Relaxed surfaces of Bi3Ga5O12 (Ia-3d)

Miller indices refer to the conventional cell with roughly a = 12.5 Å. A slab's termination, or an adsorbate's site, needn't be the most stable one. Unless it was free, the lattice is the bulk crystal's, which may come from another functional.

A (100) slab with Bi7GaO10 beyond the crystal's formula (52 Bi, 76 Ga and 190 O atoms), relaxed in r2SCAN:
318
Lattice="17.7255 0 0 0 17.7255 0 0 0 26.9938" pbc="T T F"
Bi 7.54 16.1 7.154
Bi 6.615 6.564 7.283
Bi 15.521 6.643 7.323
Bi 15.51 15.461 7.325
O 4.492 17.294 7.439
O 7.745 4.747 7.608
O 17.362 5.529 7.621
O 5.448 8.468 7.635
O 14.282 17.351 7.639
O 13.619 7.981 7.692
O 16.673 13.616 7.654
O 8.618 14.358 7.751
O 7.81 1.711 8.161
O 10.397 8.113 8.194
O 11.787 14.222 8.223
O 14.32 2.865 8.302
O 2.831 5.521 8.338
O 16.68 10.427 8.314
O 1.458 16.655 8.303
O 5.495 11.687 8.365
O 10.756 0.692 8.46
O 0.71 1.731 8.495
O 3.675 2.733 8.47
O 11.533 3.692 8.489
O 1.75 9.599 8.473
O 2.709 12.573 8.488
Ga 8.915 0.261 8.562
O 12.602 11.454 8.597
Ga 3.281 16.684 8.618
Bi 5.392 1.043 8.693
Ga 14.414 1.072 8.733
Ga 12.137 7.769 8.745
Ga 5.726 9.878 8.728
Bi 16.702 3.172 8.831
Ga 7.604 3.389 8.823
Bi 10.097 5.325 8.786
Ga 1.042 5.609 8.79
Bi 3.246 7.826 8.824
Bi 14.339 9.978 8.848
Ga 16.596 12.207 8.804
Bi 7.529 12.464 8.832
Bi 12.146 16.637 8.814
Ga 10.08 14.334 8.88
Bi 1.241 14.366 8.851
Ga 0.084 0.018 9.015
Ga 13.263 4.286 8.994
Ga 4.251 4.42 9.038
O 14.84 5.461 8.976
O 5.37 6.027 8.967
O 7.801 7.131 9.017
O 16.126 7.855 8.995
Ga 0.031 9.013 9.006
Ga 4.397 13.201 9.022
Ga 13.163 13.211 9.007
O 14.286 14.848 9.002
O 16.669 16.124 9.004
Ga 8.9 8.648 9.081
O 7.608 9.978 9.064
O 6.851 16.81 9.121
O 6.085 14.074 9.193
O 3.407 14.931 9.264
O 16.145 1.078 9.432
O 12.156 6.018 9.378
O 1.064 7.338 9.489
O 14.875 12.243 9.571
O 10.095 16.028 9.599
O 5.958 3.481 9.667
O 3.684 0.201 10.028
O 13.081 0.701 10.025
Bi 2.258 2.202 10.028
O 9.061 3.772 9.998
O 0.701 4.23 10.025
O 4.344 9.594 10.02
Bi 2.244 11.094 10.009
Bi 11.091 2.105 10.083
O 12.552 9.046 10.085
O 0.231 12.53 10.061
O 9.574 13.016 10.077
Ga 6.558 6.585 10.339
Ga 15.499 6.636 10.329
Bi 11.205 11.029 10.32
Ga 6.519 15.484 10.317
Ga 15.48 15.495 10.335
O 8.98 0.649 10.553
O 0.693 0.138 10.791
O 13.13 3.698 10.775
O 3.654 4.26 10.815
O 9.584 8.985 10.78
O 0.134 9.576 10.796
O 4.221 12.562 10.802
O 12.475 13.073 10.785
O 16.141 3.423 11.157
O 9.875 6.002 11.165
O 3.44 7.266 11.188
O 14.857 9.876 11.236
O 7.234 12.289 11.17
O 0.973 14.866 11.154
O 12.361 16.093 11.185
O 5.958 1.019 11.315
O 6.176 7.991 11.447
O 7.97 15.068 11.444
O 7.092 5.326 11.548
O 16.818 6.142 11.502
O 14.186 7.111 11.502
O 15.947 14.127 11.492
O 15.041 16.82 11.514
O 5.249 15.958 11.579
Ga 7.729 1.089 11.849
Ga 4.46 8.868 11.844
Bi 9.903 16.635 11.766
Ga 13.28 -0.001 11.884
Bi 5.492 3.206 11.912
Ga 0.022 4.422 11.866
Ga 8.851 4.41 11.894
Ga 13.279 8.81 11.899
Bi 14.469 12.252 11.906
Ga 0.034 13.255 11.902
Ga 8.834 13.3 11.863
Ga 4.351 17.716 11.924
Ga 14.464 3.292 11.957
Ga 3.317 5.582 12.015
Ga 9.979 7.654 12.001
Bi 1.156 7.883 11.999
Ga 16.548 9.969 11.998
Ga 5.562 12.168 11.976
Ga 12.171 14.439 12.005
Ga 1.127 16.541 11.974
Bi 16.779 1.159 12.065
Bi 12.106 5.375 12.059
Bi 7.92 10.007 12.092
Bi 3.331 14.324 12.119
O 12.329 10.603 12.227
O 11.54 0.836 12.279
O 2.667 9.645 12.329
O 3.586 1.721 12.372
O 0.776 2.661 12.4
O 7.831 2.833 12.433
O 10.625 3.639 12.387
O 9.67 11.482 12.352
O 1.761 12.496 12.411
O 14.333 1.563 12.573
O 1.56 5.453 12.595
O 11.708 7.787 12.602
O 5.46 10.439 12.625
O 16.66 11.725 12.561
O 10.413 14.315 12.561
O 2.839 16.639 12.586
O 14.084 4.592 13.245
O 8.702 8.18 13.241
O 17.553 16.979 13.245
O 8.095 17.522 13.15
O 4.595 5.302 13.313
O 17.022 8.72 13.268
O 5.149 13.431 13.274
O 13.477 14.086 13.263
Ga 2.238 11.057 13.449
Ga 2.213 2.184 13.513
Ga 11.081 2.184 13.481
Bi 15.51 6.54 13.497
Bi 6.647 6.58 13.497
Ga 11.056 11.057 13.545
Bi 15.51 15.565 13.497
Bi 6.647 15.696 13.497
O 16.936 4.592 13.749
O 8.699 5.302 13.68
O 13.998 8.72 13.726
O 8.146 13.431 13.72
O 17.542 14.086 13.731
O 13.467 16.979 13.749
O 4.592 8.18 13.753
O 5.199 17.522 13.843
O 16.687 1.563 14.42
O 11.734 5.453 14.399
O 1.586 7.787 14.392
O 7.834 10.439 14.369
O 14.36 11.725 14.433
O 2.881 14.315 14.433
O 10.455 16.639 14.408
O 9.708 1.721 14.622
O 12.518 2.661 14.593
O 5.463 2.833 14.561
O 2.669 3.639 14.607
O 3.624 11.482 14.642
O 11.534 12.496 14.583
O 1.754 0.836 14.715
O 10.627 9.645 14.664
O 0.965 10.603 14.766
Bi 14.24 1.159 14.929
Bi 1.188 5.375 14.935
Bi 5.374 10.007 14.902
Bi 9.964 14.324 14.875
Ga 16.555 3.292 15.036
Ga 9.977 5.582 14.979
Ga 3.315 7.654 14.993
Bi 12.138 7.883 14.995
Ga 14.471 9.969 14.996
Ga 7.732 12.168 15.018
Ga 1.123 14.439 14.989
Ga 12.167 16.541 15.019
Ga 0.014 -0.001 15.11
Ga 5.565 1.089 15.145
Bi 7.802 3.206 15.082
Ga 4.443 4.41 15.1
Ga 13.272 4.422 15.127
Ga 0.015 8.81 15.095
Bi 16.551 12.252 15.088
Ga 4.46 13.3 15.131
Ga 13.26 13.255 15.091
Ga 8.944 17.716 15.07
Ga 8.834 8.868 15.15
Bi 3.391 16.635 15.228
O 6.202 5.326 15.446
O 8.046 15.958 15.415
O 14.202 6.142 15.492
O 16.834 7.111 15.492
O 7.119 7.991 15.547
O 15.072 14.127 15.501
O 15.979 16.82 15.48
O 5.324 15.068 15.55
O 7.336 1.019 15.679
O 14.878 3.423 15.837
O 3.42 6.002 15.829
O 9.854 7.266 15.806
O 16.163 9.876 15.758
O 6.06 12.289 15.824
O 12.321 14.866 15.839
O 0.933 16.093 15.809
O 12.601 0.138 16.203
O 0.164 3.698 16.219
O 9.64 4.26 16.179
O 3.71 8.985 16.214
O 13.16 9.576 16.198
O 9.073 12.562 16.192
O 0.819 13.073 16.208
O 4.314 0.649 16.441
Ga 6.736 6.585 16.655
Ga 15.521 6.636 16.665
Bi 2.089 11.029 16.674
Ga 6.775 15.484 16.677
Ga 15.54 15.495 16.659
Bi 2.203 2.105 16.91
O 0.742 9.046 16.908
O 13.063 12.53 16.933
O 3.72 13.016 16.917
O 9.61 0.201 16.966
O 0.213 0.701 16.969
Bi 11.036 2.202 16.965
O 4.233 3.772 16.996
O 12.593 4.23 16.969
O 8.95 9.594 16.974
Bi 11.051 11.094 16.984
O 7.336 3.481 17.327
O 16.144 12.243 17.423
O 3.199 16.028 17.395
O 12.23 7.338 17.505
O 14.874 1.078 17.562
O 1.138 6.018 17.616
O 9.887 14.931 17.73
O 7.209 14.074 17.801
Ga 4.394 8.648 17.913
O 5.686 9.978 17.93
O 6.444 16.81 17.873
Ga 13.21 0.018 17.978
Ga 0.031 4.286 18
Ga 9.043 4.42 17.956
O 16.18 5.461 18.018
O 7.924 6.027 18.026
O 5.493 7.131 17.976
O 14.894 7.855 17.998
Ga 13.263 9.013 17.988
Ga 0.132 13.211 17.987
Ga 8.897 13.201 17.972
O 16.734 14.848 17.992
O 14.351 16.124 17.99
Bi 16.68 9.978 18.146
Ga 3.214 14.334 18.114
Bi 12.053 14.366 18.143
Bi 14.318 3.172 18.163
Ga 5.69 3.389 18.171
Bi 3.197 5.325 18.208
Ga 12.252 5.609 18.204
Ga 1.157 7.769 18.249
Bi 10.048 7.826 18.17
Ga 14.424 12.207 18.189
Bi 5.766 12.464 18.162
Bi 1.148 16.637 18.18
Bi 7.902 1.043 18.301
Ga 16.605 1.072 18.26
Ga 7.568 9.878 18.266
Ga 4.379 0.261 18.432
O 0.692 11.454 18.397
Ga 10.013 16.684 18.376
O 2.539 0.692 18.534
O 12.584 1.731 18.499
O 9.619 2.733 18.523
O 1.761 3.692 18.505
O 11.544 9.599 18.52
O 10.585 12.573 18.505
O 7.799 11.687 18.629
O 16.7 2.865 18.692
O 10.463 5.521 18.655
O 14.339 10.427 18.68
O 11.836 16.655 18.69
O 5.484 1.711 18.833
O 2.897 8.113 18.799
O 1.507 14.222 18.771
O 4.676 14.358 19.243
O 17.401 7.981 19.302
O 14.347 13.616 19.34
O 5.549 4.747 19.386
O 13.657 5.529 19.373
O 7.846 8.468 19.359
O 16.737 17.351 19.355
O 8.802 17.294 19.555
Bi 6.679 6.564 19.711
Bi 15.498 6.643 19.671
Bi 15.51 15.461 19.669
Bi 5.754 16.1 19.84

A (100) slab with Bi5Ga3O14 beyond the crystal's formula (26 Bi, 38 Ga and 98 O atoms), relaxed in r2SCAN:
162
Lattice="12.5338 0 0 0 12.5338 0 0 0 27.5659" pbc="T T F"
O 6.648 0.571 7.304
Bi 6.516 2.574 7.433
Bi 0.005 9.407 7.583
O 10.367 8.96 7.943
O 2.14 9.903 7.91
O 8.584 2.711 7.972
O 3.539 3.004 7.985
O 10.779 0.404 8.589
O 1.814 5.834 8.566
O 8.135 6.695 8.607
O 4.138 12.397 8.644
O 0.873 1.678 8.769
O 11.792 4.506 8.801
O 5.511 7.962 8.84
O 6.956 10.749 8.772
Ga 3.054 4.53 8.957
Bi 9.187 10.971 9.019
Ga 6.228 12.525 9.025
Ga 9.438 1.541 9.101
Bi 9.278 4.734 9.143
Bi 3.285 7.676 9.087
Ga 9.494 7.85 9.089
Ga 2.988 10.954 9.102
O 0.395 8.071 9.233
Ga 12.463 0.089 9.344
Bi 2.937 1.503 9.294
Ga 0.051 6.131 9.268
Ga 6.36 6.33 9.286
O 12.172 10.684 9.278
O 5.778 1.962 9.39
O 6.923 4.513 9.444
O 4.403 5.724 9.394
O 8.19 0.354 9.81
O 10.675 6.629 9.851
O 1.843 12.186 9.911
O 8.756 9.109 10.287
Bi 6.224 9.452 10.335
O 3.806 9.785 10.297
O 10.065 2.769 10.373
Bi 12.386 3.188 10.38
O 2.46 3.422 10.374
Ga 6.277 3.239 10.621
Ga 12.526 9.357 10.595
O 5.844 11.967 10.882
O 12.13 0.631 11.113
O 0.416 5.622 11.062
O 6.635 6.898 11.085
O 3.547 1.316 11.428
O 2.769 7.525 11.404
O 9.02 4.984 11.533
O 9.807 11.254 11.47
O 7.55 2.566 11.815
O 4.981 3.777 11.825
O 11.25 8.783 11.777
O 1.283 9.908 11.776
Ga 3.151 9.433 12.148
Ga 9.378 9.452 12.138
Ga 9.414 3.12 12.242
Ga 3.139 3.162 12.194
Bi 10.993 6.22 12.224
Ga 4.658 12.509 12.163
Bi 7.771 12.521 12.159
Ga 7.873 6.246 12.257
Ga 1.625 6.307 12.251
Ga 10.881 12.519 12.296
Bi 1.447 0.149 12.432
Bi 4.786 6.419 12.379
O 11.252 3.792 12.595
O 7.552 10.105 12.61
O 1.335 2.432 12.719
O 4.914 8.708 12.684
O 9.028 7.577 12.793
O 3.515 11.239 12.834
O 9.729 1.287 12.878
O 2.736 4.98 12.891
O 5.802 0.643 13.472
O 6.68 5.626 13.538
O 0.462 6.969 13.538
O 12.111 11.924 13.557
Bi 6.28 3.12 13.783
Ga 12.511 3.13 13.804
Bi 0.087 9.314 13.783
Ga 6.27 9.424 13.762
O 3.775 2.72 14.028
O 2.432 8.938 14.028
O 10.01 9.823 14.008
O 8.757 3.598 14.094
O 10.695 5.885 14.731
O 4.421 6.665 14.675
O 8.113 12.205 14.688
O 1.824 0.372 14.773
O 6.969 8.065 14.847
O 0.692 4.486 14.882
O 11.829 1.849 14.956
O 5.609 10.682 14.971
Bi 9.251 7.953 15.134
Bi 2.981 4.615 15.187
Ga 3.155 1.528 15.309
Ga 3.093 7.775 15.315
Bi 3.181 10.941 15.342
Ga 9.415 11.053 15.27
Ga 6.28 12.52 15.324
Ga 12.483 0.022 15.428
Bi 9.413 1.629 15.406
Ga 9.425 4.742 15.403
Ga 12.501 6.25 15.418
Ga 6.238 6.261 15.372
O 5.624 4.42 15.741
O 6.835 1.85 15.751
O 12.026 8.118 15.79
O 0.617 10.684 15.789
O 4.416 0.38 16.032
O 8.084 5.853 16.138
O 10.68 12.127 16.096
O 1.875 6.632 16.162
O 2.503 2.766 16.481
O 3.778 8.984 16.504
O 8.769 9.805 16.453
O 9.967 3.556 16.684
Ga 6.162 3.124 16.945
Ga 0.043 9.408 16.971
Bi 12.482 3.177 17.231
O 5.979 6.941 17.192
Bi 6.213 9.548 17.186
O 6.632 11.869 17.193
O 0.291 0.645 17.278
O 12.149 5.594 17.269
O 9.748 7.557 17.655
O 2.772 11.259 17.715
O 9.046 1.211 17.756
O 4.888 2.477 18.122
O 7.439 3.622 18.176
O 3.676 4.997 18.172
Ga 9.311 9.471 18.222
Ga 3.07 3.04 18.28
Bi 7.897 6.463 18.272
O 1.33 9.005 18.333
Ga 3.27 9.35 18.298
O 11.25 9.762 18.288
Bi 4.667 0.123 18.423
Bi 10.963 0.214 18.547
Ga 9.41 3.172 18.541
Bi 1.725 6.116 18.479
Ga 10.98 6.412 18.464
Ga 1.55 12.44 18.477
Ga 7.859 12.496 18.465
Ga 4.87 6.346 18.609
O 1.439 3.889 18.726
O 11.185 2.444 18.794
O 7.722 8.527 18.797
O 4.895 10.142 18.765
O 9.537 5.262 18.922
O 2.706 1.265 18.959
O 3.566 7.587 19
O 8.996 11.155 18.977
O 6.689 0.817 19.594
O 6.396 5.861 19.581
O 0.44 11.567 19.623
O 12.031 7.261 19.656
Bi 12.528 9.395 19.983
Bi 6.827 2.884 20.133
O 8.829 2.752 20.262

A (100) slab with Bi7GaO16 beyond the crystal's formula (52 Bi, 76 Ga and 196 O atoms), relaxed in r2SCAN:
324
Lattice="17.7255 0 0 0 17.7255 0 0 0 30.9058" pbc="T T F"
O 5.105 14.114 8.183
O 5.237 13.064 8.941
Bi 6.659 6.656 9.264
Bi 15.508 6.668 9.266
Bi 15.496 15.514 9.262
Bi 6.608 15.618 9.264
O 5.46 17.425 9.524
O 16.708 4.808 9.596
O 8.509 5.462 9.591
O 4.799 7.876 9.606
O 14.305 8.522 9.599
O 17.348 14.309 9.598
O 13.642 16.708 9.6
O 7.981 13.716 9.718
O 16.646 1.595 10.287
O 5.503 2.872 10.279
O 11.716 5.508 10.29
O 1.578 7.808 10.288
O 7.818 10.446 10.286
O 14.331 11.73 10.301
O 2.832 14.386 10.301
O 10.438 16.638 10.3
O 1.703 0.739 10.421
O 9.606 1.71 10.439
O 12.558 2.726 10.433
O 2.718 3.707 10.419
O 10.591 9.609 10.443
O 0.73 10.599 10.444
O 3.693 11.542 10.45
O 11.539 12.598 10.439
Ga 5.575 1.075 10.732
Ga 16.575 3.397 10.733
Ga 9.916 5.588 10.736
Ga 3.379 7.73 10.732
Ga 14.43 9.929 10.744
Ga 1.034 14.441 10.732
Bi 14.338 1.255 10.789
Bi 7.816 3.2 10.791
Bi 1.238 5.491 10.782
Bi 12.058 7.827 10.796
Bi 5.48 10.089 10.768
Bi 16.671 12.061 10.791
Ga 7.734 12.23 10.764
Ga 4.351 13.307 10.812
Bi 10.051 14.361 10.834
Bi 3.174 16.639 10.79
Ga 12.244 16.576 10.752
O 6.022 5.455 10.934
O 14.306 6.032 10.939
O 16.715 7.293 10.939
O 7.28 7.863 10.939
O 14.864 14.32 10.941
O 16.139 16.722 10.931
Ga 9.007 0.01 10.988
Ga 17.718 0.16 10.956
Ga 4.429 4.303 10.957
Ga 13.149 4.442 10.965
Ga 0.149 8.882 10.966
Ga 8.875 9.012 10.97
Ga 13.268 13.17 10.974
O 5.456 14.976 10.967
O 7.886 16.162 10.996
O 7.309 1.084 11.416
O 14.838 3.374 11.421
O 3.363 5.99 11.412
O 9.932 7.326 11.421
O 16.17 9.944 11.428
O 1.07 16.183 11.416
O 6.011 12.222 11.471
O 12.215 14.853 11.462
Bi 2.217 2.217 11.949
O 12.552 0.227 11.999
O 4.225 0.741 11.981
Bi 11.081 2.227 11.979
O 0.219 3.706 11.989
O 9.599 4.225 11.996
O 3.706 9.091 11.989
O 13.076 9.602 12.009
Bi 2.234 11.109 11.984
Bi 11.071 11.09 11.988
O 9.097 12.568 12.03
O 0.721 13.081 11.992
Ga 6.645 6.66 12.28
Ga 15.512 6.659 12.28
Ga 6.663 15.533 12.298
Ga 15.506 15.522 12.278
O 0.137 0.73 12.744
O 4.295 3.724 12.743
O 3.757 13.18 12.662
O 9.603 0.163 12.767
O 12.572 4.302 12.752
O 0.727 9.02 12.751
O 9.013 9.603 12.755
O 13.138 12.583 12.76
O 14.866 1.025 13.128
O 7.291 3.436 13.123
O 1.012 6.019 13.123
O 12.283 7.297 13.139
O 6.018 9.878 13.128
O 16.14 12.297 13.132
O 3.416 16.165 13.106
O 9.86 14.881 13.162
O 16.004 5.338 13.449
O 16.827 15.034 13.448
O 7.962 6.166 13.454
O 5.326 7.147 13.451
O 15.019 7.973 13.458
O 7.134 14.192 13.464
O 14.196 16.02 13.455
O 6.165 16.849 13.474
Ga 4.439 0.034 13.818
Ga 13.273 0.01 13.834
Ga 0 4.421 13.824
Ga 8.884 4.448 13.832
Ga 4.418 8.881 13.825
Ga 13.296 8.89 13.839
Ga 0.013 13.309 13.826
Ga 16.541 1.144 13.933
Ga 5.618 3.315 13.932
Ga 12.157 5.624 13.943
Ga 1.134 7.691 13.935
Ga 7.685 10.015 13.947
Bi 5.438 12.198 13.904
Ga 14.469 12.17 13.942
Ga 8.862 13.275 13.883
Ga 3.307 14.467 13.878
Bi 7.912 1.155 14.016
Bi 14.249 3.303 14.003
Bi 3.292 5.402 13.99
Bi 10.004 7.921 14.011
Bi 16.765 10.014 13.992
Bi 12.146 14.254 14.019
Ga 10 16.558 13.957
Bi 1.144 16.774 13.991
O 2.661 0.801 14.319
O 12.502 1.784 14.341
O 9.654 2.673 14.342
O 1.774 3.652 14.323
O 11.515 9.666 14.344
O 3.628 10.655 14.286
O 0.789 11.529 14.318
O 10.64 12.51 14.354
O 5.471 1.584 14.538
O 16.687 2.876 14.537
O 10.425 5.479 14.546
O 2.867 7.834 14.535
O 14.329 10.437 14.546
O 7.818 11.745 14.544
O 1.577 14.336 14.505
O 11.735 16.698 14.553
O 5.206 4.609 15.205
O 13.454 5.207 15.212
O 17.562 8.104 15.203
O 8.106 8.719 15.214
O 14.053 13.464 15.214
O 4.591 14.083 15.174
O 8.703 16.981 15.217
O 16.951 17.572 15.204
Ga 2.216 2.227 15.44
Ga 2.223 11.083 15.429
Ga 11.078 2.227 15.465
Bi 6.647 6.65 15.453
Bi 15.51 6.656 15.453
Ga 11.071 11.083 15.477
Bi 6.647 15.522 15.453
Bi 15.51 15.542 15.453
O 8.088 4.609 15.701
O 17.566 5.207 15.694
O 13.458 8.104 15.702
O 5.188 8.719 15.692
O 16.966 13.464 15.692
O 8.703 14.083 15.732
O 4.591 16.981 15.688
O 14.069 17.572 15.702
O 7.823 1.584 16.368
O 14.333 2.876 16.369
O 2.869 5.479 16.359
O 10.427 7.834 16.37
O 16.69 10.437 16.36
O 5.476 11.745 16.362
O 11.717 14.336 16.4
O 1.56 16.698 16.353
O 10.633 0.801 16.586
O 0.792 1.784 16.565
O 3.64 2.673 16.563
O 11.52 3.652 16.583
O 1.779 9.666 16.561
O 9.666 10.655 16.62
O 12.505 11.529 16.588
O 2.654 12.51 16.552
Bi 5.382 1.155 16.89
Bi 16.771 3.303 16.903
Bi 10.002 5.402 16.916
Bi 3.29 7.921 16.894
Bi 14.254 10.014 16.914
Bi 1.148 14.254 16.886
Ga 3.294 16.558 16.949
Bi 12.15 16.774 16.915
Ga 14.479 1.144 16.973
Ga 7.676 3.315 16.974
Ga 1.137 5.624 16.963
Ga 12.16 7.691 16.971
Ga 5.609 10.015 16.959
Bi 7.856 12.198 17.002
Ga 16.551 12.17 16.964
Ga 4.432 13.275 17.023
Ga 9.988 14.467 17.028
Ga 0.021 0.01 17.072
Ga 8.855 0.034 17.088
Ga 4.41 4.448 17.074
Ga 13.295 4.421 17.081
Ga 8.876 8.881 17.081
Ga 17.723 8.89 17.067
Ga 13.281 13.309 17.079
O 16 7.973 17.448
O 6.161 14.192 17.442
O 7.129 16.849 17.432
O 15.016 5.338 17.457
O 5.332 6.166 17.452
O 7.968 7.147 17.455
O 14.192 15.034 17.458
O 16.824 16.02 17.45
O 3.434 14.881 17.743
O 16.154 1.025 17.778
O 6.003 3.436 17.783
O 12.282 6.019 17.783
O 1.012 7.297 17.767
O 7.276 9.878 17.778
O 14.88 12.297 17.773
O 9.878 16.165 17.799
O 3.691 0.163 18.139
O 0.156 12.583 18.146
O 13.157 0.73 18.162
O 8.999 3.724 18.163
O 0.722 4.302 18.153
O 12.567 9.02 18.155
O 4.281 9.603 18.151
O 9.537 13.18 18.244
Ga 6.649 6.66 18.625
Ga 15.507 6.659 18.626
Ga 6.631 15.533 18.608
Ga 15.513 15.522 18.628
O 0.742 0.227 18.906
O 9.069 0.741 18.925
Bi 2.213 2.227 18.927
O 13.075 3.706 18.917
O 3.695 4.225 18.91
O 9.588 9.091 18.917
O 0.218 9.602 18.897
Bi 2.223 11.09 18.918
Bi 11.06 11.109 18.922
O 4.197 12.568 18.876
O 12.574 13.081 18.914
Bi 11.077 2.217 18.957
O 7.283 12.222 19.435
O 1.079 14.853 19.444
O 5.985 1.084 19.49
O 16.182 3.374 19.485
O 9.931 5.99 19.493
O 3.362 7.326 19.485
O 14.85 9.944 19.478
O 12.224 16.183 19.489
Ga 4.287 0.01 19.918
Ga 13.302 0.16 19.95
Ga 8.865 4.303 19.949
Ga 0.145 4.442 19.94
Ga 13.145 8.882 19.94
Ga 4.419 9.012 19.936
Ga 0.026 13.17 19.932
O 7.838 14.976 19.939
O 5.408 16.162 19.91
O 7.272 5.455 19.971
O 16.713 6.032 19.966
O 14.304 7.293 19.967
O 6.014 7.863 19.967
O 16.155 14.32 19.965
O 14.881 16.722 19.975
Bi 16.682 1.255 20.117
Bi 5.478 3.2 20.115
Bi 12.056 5.491 20.124
Bi 1.237 7.827 20.11
Bi 7.814 10.089 20.137
Bi 14.349 12.061 20.115
Ga 5.56 12.23 20.142
Ga 8.943 13.307 20.094
Bi 3.244 14.361 20.072
Bi 10.12 16.639 20.116
Ga 7.719 1.075 20.174
Ga 14.444 3.397 20.173
Ga 3.378 5.588 20.17
Ga 9.916 7.73 20.174
Ga 16.589 9.929 20.162
Ga 12.26 14.441 20.174
Ga 1.05 16.576 20.154
O 11.591 0.739 20.485
O 3.688 1.71 20.467
O 0.736 2.726 20.473
O 10.576 3.707 20.487
O 2.703 9.609 20.463
O 12.564 10.599 20.462
O 9.601 11.542 20.456
O 1.755 12.598 20.467
O 14.373 1.595 20.619
O 7.791 2.872 20.627
O 1.578 5.508 20.616
O 11.717 7.808 20.618
O 5.476 10.446 20.62
O 16.689 11.73 20.604
O 10.462 14.386 20.605
O 2.857 16.638 20.606
O 5.313 13.716 21.188
O 14.311 4.808 21.31
O 4.785 5.462 21.315
O 8.495 7.876 21.3
O 16.714 8.522 21.307
O 13.671 14.309 21.308
O 17.378 16.708 21.305
O 7.834 17.425 21.382
Bi 6.635 6.656 21.642
Bi 15.512 6.668 21.64
Bi 15.523 15.514 21.644
Bi 6.686 15.618 21.642
O 8.057 13.064 21.964
O 8.189 14.114 22.723
